Relaxed structures: Pm-3m FeNi3(111) on P63/mmc LaSeF(0001)

3 cells of FeNi3(111) on 4 of LaSeF(0001), with [11-2] along [11-20]; the film is strained by −2.0% and −2.0% in the plane and +2.2% along its normal. The learned potential PET-MAD placed the film on the substrate, for up to three pairs of terminations. DFT then relaxed up to 6 Å on each side of the interface, with the rest of the substrate held and the rest of the film rigid, and the same atoms of each slab alone.

The interface (20 F, 18 Fe, 20 La, 54 Ni and 20 Se atoms), relaxed in r2SCAN+rVV10:
132
Lattice="-8.4107 0 0 4.2054 -7.2839 0 0 0 46.08" pbc="T T F"
Se -4.077 -7.21 7.021
Se -6.18 -3.568 7.021
F -0.27 -5.011 8.307
F -2.372 -1.369 8.307
La 2.196 -6.018 8.607
La 0.093 -2.376 8.607
F -4.106 -4.803 8.945
F -6.209 -1.161 8.945
La -2.202 -6.13 9.05
La -4.305 -2.488 9.05
Se 0.065 -7.244 10.882
Se 2.031 -3.683 10.917
Se -2.038 -3.602 10.882
Se -0.072 -0.041 10.917
F -2.103 -6.07 12.949
F 2.103 -6.07 12.949
La -4.205 -4.856 12.949
La 0 -4.856 12.949
F -4.205 -2.428 12.949
F 0 -2.428 12.949
La -6.308 -1.214 12.949
La -2.103 -1.214 12.949
Se -2.103 -3.642 14.997
Se 2.103 -3.642 14.997
Se -4.205 0 14.997
Se 0 0 14.997
La -2.103 -6.07 17.046
La 2.103 -6.07 17.046
F -4.205 -4.856 17.046
F 0 -4.856 17.046
La -4.205 -2.428 17.046
La 0 -2.428 17.046
F -6.308 -1.214 17.046
F -2.103 -1.214 17.046
Se -2.103 -3.642 19.094
Se 2.103 -3.642 19.094
Se -4.205 0 19.094
Se 0 0 19.094
F -2.103 -6.07 21.142
F 2.103 -6.07 21.142
La -4.205 -4.856 21.142
La 0 -4.856 21.142
F -4.205 -2.428 21.142
F 0 -2.428 21.142
La -6.308 -1.214 21.142
La -2.103 -1.214 21.142
Se -6.303 -3.636 23.218
Se -2.113 -3.643 23.185
Se -4.208 -0.011 23.178
Se 0.004 -0.007 23.212
La -2.103 -6.082 25.151
La -4.213 -2.447 25.201
La 2.08 -6.078 25.267
F 0.07 -4.802 25.256
F -2.012 -1.175 25.276
F -4.302 -4.935 25.372
La -0.002 -2.432 25.376
F -6.39 -1.264 25.366
Se -2.18 -3.722 26.923
Se -4.226 -0.018 26.911
Ni 2.77 -7.283 28.722
Ni -3.591 -6.107 28.729
Fe 2.739 -4.859 28.713
Ni 0.667 -3.643 28.733
Ni -5.696 -2.464 28.737
Ni 0.635 -1.235 28.691
Ni 0.69 -6.075 28.757
Ni -1.473 -4.91 28.794
Ni -3.595 -3.682 28.766
Fe -1.403 -2.404 28.776
Ni -3.546 -1.24 28.789
Fe -5.736 -0.049 28.775
Fe -0.056 -4.872 30.739
Fe -4.276 -2.447 30.742
Fe -0.057 -0.031 30.71
Ni -2.165 -6.091 30.793
Ni 2.043 -6.09 30.779
Ni -4.268 -4.875 30.775
Ni -2.165 -3.66 30.799
Ni 2.042 -3.667 30.788
Ni -0.055 -2.453 30.795
Ni -6.372 -1.241 30.797
Ni -2.166 -1.235 30.791
Ni -4.269 -0.016 30.796
Ni -0.758 -6.085 32.825
Ni 3.451 -6.092 32.813
Fe -2.862 -4.873 32.83
Ni 1.347 -4.877 32.819
Ni -4.961 -3.663 32.818
Ni -0.755 -3.661 32.823
Ni -2.861 -2.443 32.826
Fe 1.348 -2.449 32.835
Ni -4.963 -1.232 32.823
Ni -0.754 -1.23 32.819
Ni -7.069 -0.019 32.821
Fe -2.858 -0.016 32.831
Ni -3.557 -6.085 34.864
Ni 0.648 -6.085 34.864
Ni -1.454 -4.871 34.864
Fe 2.751 -4.871 34.864
Ni -3.557 -3.657 34.864
Ni 0.648 -3.657 34.864
Ni -5.66 -2.443 34.864
Fe -1.454 -2.443 34.864
Ni -3.557 -1.229 34.864
Ni 0.648 -1.229 34.864
Fe -5.66 -0.015 34.864
Ni -1.454 -0.015 34.864
Ni -2.155 -6.085 36.932
Ni 2.05 -6.085 36.932
Ni -4.258 -4.871 36.932
Fe -0.052 -4.871 36.932
Ni -2.155 -3.657 36.932
Ni 2.05 -3.657 36.932
Fe -4.258 -2.443 36.932
Ni -0.053 -2.443 36.932
Ni -6.361 -1.229 36.932
Ni -2.155 -1.229 36.932
Ni -4.258 -0.015 36.932
Fe -0.053 -0.015 36.932
Ni -0.753 -6.085 39.001
Ni 3.452 -6.085 39.001
Fe -2.856 -4.871 39.001
Ni 1.349 -4.871 39.001
Ni -4.959 -3.657 39.001
Ni -0.753 -3.657 39.001
Ni -2.856 -2.443 39.001
Fe 1.349 -2.443 39.001
Ni -4.959 -1.229 39.001
Ni -0.753 -1.229 39.001
Ni -7.061 -0.015 39.001
Fe -2.856 -0.015 39.001

The strained slab of Pm-3m FeNi3(111) alone (18 Fe and 54 Ni atoms), relaxed in r2SCAN+rVV10:
72
Lattice="-8.4107 0 0 4.2054 -7.2839 0 0 0 24" pbc="T T F"
Ni -3.567 -6.103 6.924
Ni 0.639 -6.089 6.921
Ni -1.453 -4.881 6.921
Fe 2.745 -4.881 6.895
Ni -3.566 -3.661 6.921
Ni 0.638 -3.675 6.924
Ni -5.658 -2.453 6.921
Fe -1.46 -2.453 6.895
Ni -3.567 -1.247 6.924
Ni 0.639 -1.233 6.921
Fe -5.665 -0.025 6.895
Ni -1.453 -0.025 6.921
Ni -2.163 -6.101 8.943
Ni 2.043 -6.098 8.942
Ni -4.268 -4.886 8.943
Fe -0.062 -4.888 8.9
Ni -2.163 -3.67 8.942
Ni 2.042 -3.673 8.943
Fe -4.267 -2.46 8.9
Ni -0.062 -2.458 8.943
Ni -6.368 -1.242 8.942
Ni -2.163 -1.245 8.943
Ni -4.268 -0.03 8.943
Fe -0.062 -0.032 8.9
Ni -0.757 -6.091 10.985
Ni 3.449 -6.094 10.988
Fe -2.86 -4.878 10.989
Ni 1.344 -4.878 10.988
Ni -4.962 -3.663 10.985
Ni -0.757 -3.666 10.988
Ni -2.862 -2.45 10.988
Fe 1.346 -2.45 10.989
Ni -4.962 -1.238 10.988
Ni -0.757 -1.235 10.985
Ni -7.067 -0.023 10.988
Fe -2.86 -0.022 10.989
Ni -3.561 -6.092 13.034
Ni 0.644 -6.092 13.034
Ni -1.458 -4.878 13.034
Fe 2.747 -4.878 13.034
Ni -3.561 -3.664 13.034
Ni 0.644 -3.664 13.034
Ni -5.664 -2.45 13.034
Fe -1.458 -2.45 13.034
Ni -3.561 -1.236 13.034
Ni 0.644 -1.236 13.034
Fe -5.664 -0.022 13.034
Ni -1.458 -0.022 13.034
Ni -2.159 -6.092 15.103
Ni 2.046 -6.092 15.103
Ni -4.262 -4.878 15.103
Fe -0.056 -4.878 15.103
Ni -2.159 -3.664 15.103
Ni 2.046 -3.664 15.103
Fe -4.262 -2.45 15.103
Ni -0.056 -2.45 15.103
Ni -6.365 -1.236 15.103
Ni -2.159 -1.236 15.103
Ni -4.262 -0.022 15.103
Fe -0.056 -0.022 15.103
Ni -0.757 -6.092 17.171
Ni 3.448 -6.092 17.171
Fe -2.86 -4.878 17.171
Ni 1.345 -4.878 17.171
Ni -4.963 -3.664 17.171
Ni -0.757 -3.664 17.171
Ni -2.86 -2.45 17.171
Fe 1.345 -2.45 17.171
Ni -4.963 -1.236 17.171
Ni -0.757 -1.236 17.171
Ni -7.065 -0.022 17.171
Fe -2.86 -0.022 17.171

The interface (20 F, 18 Fe, 20 La, 54 Ni and 20 Se atoms), relaxed in r2SCAN+rVV10:
132
Lattice="-8.4107 0 0 4.2054 -7.2839 0 0 0 48" pbc="T T F"
F -3.636 -4.532 6.989
F -5.739 -0.89 6.989
La -2.314 -6.198 8.098
La -4.417 -2.556 8.098
Se -2.137 -3.663 9.696
Se -4.24 -0.021 9.696
Se 2.102 -3.642 9.773
Se -0.001 0 9.773
F -2.073 -6.056 11.805
F 2.086 -6.084 11.769
La -4.209 -4.862 11.788
La 0.014 -4.853 11.767
F -4.175 -2.413 11.805
F -0.017 -2.442 11.769
La -6.312 -1.221 11.788
La -2.089 -1.211 11.767
Se -2.103 -3.642 13.836
Se 2.103 -3.642 13.836
Se -4.205 0 13.836
Se 0 0 13.836
La -2.103 -6.07 15.884
La 2.103 -6.07 15.884
F -4.205 -4.856 15.884
F 0 -4.856 15.884
La -4.205 -2.428 15.884
La 0 -2.428 15.884
F -6.308 -1.214 15.884
F -2.103 -1.214 15.884
Se -2.103 -3.642 17.933
Se 2.103 -3.642 17.933
Se -4.205 0 17.933
Se 0 0 17.933
F -2.103 -6.07 19.981
F 2.103 -6.07 19.981
La -4.205 -4.856 19.981
La 0 -4.856 19.981
F -4.205 -2.428 19.981
F 0 -2.428 19.981
La -6.308 -1.214 19.981
La -2.103 -1.214 19.981
Se -2.103 -3.642 22.029
Se 2.103 -3.642 22.029
Se -4.205 0 22.029
Se 0 0 22.029
La -2.085 -6.057 24.08
La 2.084 -6.078 24.081
F -4.241 -4.879 24.123
F 0.026 -4.842 24.081
La -4.188 -2.415 24.078
La -0.017 -2.436 24.081
F -6.344 -1.226 24.116
F -2.074 -1.193 24.074
Se 0.023 -7.282 26.086
Se -2.089 -3.616 26.07
Se 2.094 -3.632 26.22
Se -0.013 -0.008 26.237
La -4.02 -4.747 27.731
La -6.123 -1.092 27.763
F -2.12 -6.055 28.579
F -4.413 -2.552 28.686
Fe -1.9 -5.899 30.551
Ni -3.978 -2.266 30.663
Fe -1.87 -1.024 30.71
Ni -4.013 -7.097 30.802
Ni 0.221 -7.104 30.787
Ni 2.334 -5.881 30.784
Ni 0.222 -4.663 30.773
Fe -6.113 -3.451 30.787
Ni -1.854 -3.461 30.781
Ni 0.217 -2.246 30.775
Ni -3.999 -4.693 30.851
Ni -6.103 -1.027 30.851
Ni -2.594 -2.228 32.743
Ni -2.582 -7.073 32.807
Ni 1.627 -7.096 32.786
Fe -4.689 -5.884 32.789
Ni -0.494 -5.878 32.764
Ni -2.574 -4.671 32.785
Ni 1.625 -4.667 32.807
Fe -0.477 -3.454 32.761
Ni -4.686 -3.439 32.804
Ni -6.79 -2.239 32.828
Fe -4.681 -1.027 32.751
Ni -0.485 -1.029 32.799
Ni -1.169 -7.078 34.828
Ni 3.03 -7.08 34.837
Ni -3.274 -5.86 34.841
Fe 0.926 -5.869 34.823
Ni -1.168 -4.653 34.829
Ni -5.378 -4.65 34.84
Fe -3.27 -3.436 34.822
Ni 0.928 -3.439 34.843
Ni -5.375 -2.22 34.838
Ni -1.174 -2.227 34.825
Fe -7.48 -1.004 34.834
Ni -3.275 -1.014 34.825
Ni -3.972 -7.074 36.87
Ni 0.233 -7.074 36.87
Fe -1.87 -5.86 36.87
Ni 2.336 -5.86 36.87
Ni -3.972 -4.646 36.87
Ni 0.233 -4.646 36.87
Fe -6.075 -3.432 36.87
Ni -1.87 -3.432 36.87
Ni -3.972 -2.218 36.87
Ni 0.233 -2.218 36.87
Ni -6.075 -1.004 36.87
Fe -1.87 -1.004 36.87
Ni -2.57 -7.074 38.939
Ni 1.635 -7.074 38.939
Fe -4.673 -5.86 38.939
Ni -0.468 -5.86 38.939
Ni -2.57 -4.646 38.939
Ni 1.635 -4.646 38.939
Ni -4.673 -3.432 38.939
Fe -0.468 -3.432 38.939
Ni -6.776 -2.218 38.939
Ni -2.57 -2.218 38.939
Fe -4.673 -1.004 38.939
Ni -0.468 -1.004 38.939
Ni -1.169 -7.074 41.007
Ni 3.037 -7.074 41.007
Ni -3.271 -5.86 41.007
Fe 0.934 -5.86 41.007
Ni -5.374 -4.646 41.007
Ni -1.169 -4.646 41.007
Fe -3.271 -3.432 41.007
Ni 0.934 -3.432 41.007
Ni -5.374 -2.218 41.007
Ni -1.169 -2.218 41.007
Fe -7.477 -1.004 41.007
Ni -3.271 -1.004 41.007
